Relaxed point defects in ScFeAl (Cmcm)

Each is one defect in a periodic cell, named by the atoms that it adds and removes. Nearby atoms may have rearranged, and its site needn't be the most stable one. Unless it was free, the lattice is the bulk crystal's, which may come from another functional.

One Sc vacancy (Al16Fe16Sc15, net moment 27.5 μB), relaxed in r2SCAN:
47
Lattice="5.1418 0 -8.4606 5.1418 0 8.4606 -5.1418 -8.9341 0" pbc="T T T"
Al 5.142 -0.013 -8.439
Fe 1.344 -8.253 -6.301
Al 2.581 -6.036 -6.349
Fe 3.885 -3.738 -6.345
Al 5.142 -1.586 -6.332
Sc 0 -5.94 -4.921
Sc 2.569 -1.443 -4.776
Al 2.55 -4.465 -4.245
Al 5.142 -0.003 -4.217
Sc 2.564 -7.47 -3.663
Sc 5.142 -3.024 -3.644
Fe 3.866 -5.191 -2.19
Al 0 -7.352 -2.107
Fe -1.278 -5.207 -2.116
Fe 1.278 -5.207 -2.116
Al 2.565 -2.89 -2.115
Fe 1.308 -0.723 -2.098
Fe 3.846 -0.745 -2.099
Fe 6.437 -0.745 -2.099
Sc 0 -3.011 -0.565
Sc -2.654 -7.426 -0.511
Sc 2.654 -7.426 -0.511
Sc 5.142 -3.11 -0.522
Al 0 -8.929 0.002
Al -2.558 -4.465 -0.004
Al 2.558 -4.465 -0.004
Sc 0 -5.922 0.554
Sc 2.58 -1.451 0.554
Sc 7.704 -1.451 0.554
Fe -1.302 -8.192 2.111
Fe 1.302 -8.192 2.111
Al 2.561 -6.036 2.111
Fe 1.257 -3.738 2.115
Fe 3.807 -3.706 2.114
Fe 6.476 -3.706 2.114
Al 5.142 -1.583 2.112
Fe 3.797 -8.253 2.159
Sc 0 -5.919 3.667
Sc 2.573 -1.443 3.684
Al 2.592 -4.465 4.215
Al 5.142 -0.004 4.233
Sc 2.577 -7.47 4.798
Sc 5.142 -3.034 4.757
Al 0 -7.349 6.347
Fe 1.276 -5.191 6.27
Al 2.577 -2.89 6.346
Fe 3.834 -0.723 6.362

One Fe vacancy (Al16Fe15Sc16, net moment 24.8 μB), relaxed in r2SCAN:
47
Lattice="5.1418 0 -8.4606 5.1418 0 8.4606 -5.1418 -8.9341 0" pbc="T T T"
Fe 1.299 -8.166 -6.345
Al 2.596 -6.054 -6.345
Fe 3.92 -3.783 -6.345
Al 5.125 -1.567 -6.345
Sc -0.019 -5.966 -4.746
Sc 2.59 -1.393 -4.722
Al 0.012 -8.933 -4.23
Al 2.598 -4.483 -4.227
Sc 2.573 -7.47 -3.694
Sc 5.133 -3.022 -3.71
Fe 1.261 -5.197 -2.153
Al 0.001 -7.367 -2.109
Fe -1.26 -5.215 -2.138
Fe 3.882 -5.215 -2.092
Al 2.56 -2.902 -2.132
Fe 1.303 -0.745 -2.119
Fe 3.838 -0.744 -2.123
Fe 6.445 -0.745 -2.112
Sc 5.116 -2.978 -0.653
Sc 2.564 -7.47 -0.577
Sc -2.569 -7.47 -0.536
Sc -0.009 -3.022 -0.52
Al -5.129 -8.933 -0.001
Al -2.544 -4.483 -0.003
Al 2.563 -4.482 -0.012
Al 5.143 -0.016 0.005
Sc 5.123 -5.966 0.516
Sc 2.583 -1.455 0.549
Sc 7.732 -1.393 0.492
Sc -0.004 -5.938 0.571
Fe -1.304 -8.213 2.115
Fe 1.314 -8.231 2.115
Fe 3.838 -8.192 2.115
Al 2.572 -6.049 2.115
Fe 1.243 -3.739 2.115
Fe 3.715 -3.646 2.115
Al 5.161 -1.616 2.115
Sc -0.004 -5.938 3.66
Sc 2.583 -1.455 3.681
Al 2.563 -4.482 4.242
Al 5.143 -0.016 4.226
Sc 2.564 -7.47 4.807
Sc 5.116 -2.978 4.883
Al 0.001 -7.367 6.339
Fe 1.261 -5.197 6.383
Al 2.56 -2.902 6.362
Fe 3.838 -0.744 6.353

One Al vacancy (Al15Fe16Sc16, net moment 26.4 μB), relaxed in r2SCAN:
47
Lattice="5.1418 0 -8.4606 5.1418 0 8.4606 -5.1418 -8.9341 0" pbc="T T T"
Fe 1.311 -8.199 -6.345
Al 2.568 -6.035 -6.345
Fe 3.854 -3.704 -6.345
Al 5.142 -1.563 -6.345
Sc 0 -5.901 -4.788
Sc 2.564 -1.459 -4.781
Al 0 -8.931 -4.228
Al 2.571 -4.464 -4.231
Sc 2.573 -7.483 -3.677
Sc 5.142 -3.014 -3.682
Al 0 -7.372 -2.102
Fe -1.267 -5.21 -2.116
Fe 1.267 -5.21 -2.116
Fe 3.875 -5.21 -2.114
Al 2.571 -2.901 -2.115
Fe 1.295 -0.751 -2.124
Fe 3.847 -0.751 -2.106
Fe 6.437 -0.751 -2.106
Sc -2.568 -7.483 -0.554
Sc 2.568 -7.483 -0.554
Sc 5.142 -3.017 -0.581
Sc 0 -3.014 -0.548
Al 2.571 -4.464 0.001
Al 7.712 -4.464 0.001
Al 5.142 -0.039 0.038
Sc 0 -5.938 0.558
Sc 5.142 -5.901 0.557
Sc 2.578 -1.459 0.551
Sc 7.705 -1.459 0.551
Fe -1.299 -8.194 2.115
Fe 1.299 -8.194 2.115
Fe 3.83 -8.199 2.115
Al 2.574 -6.035 2.115
Fe 1.287 -3.704 2.115
Fe 3.881 -3.686 2.115
Fe 6.403 -3.686 2.115
Sc 0 -5.938 3.672
Sc 2.578 -1.459 3.679
Al 2.571 -4.464 4.23
Al 5.142 -0.039 4.192
Sc 2.568 -7.483 4.784
Sc 5.142 -3.017 4.812
Al 0 -7.372 6.332
Fe 1.267 -5.21 6.346
Al 2.571 -2.901 6.345
Fe 3.847 -0.751 6.336
Al 0 -8.931 8.459
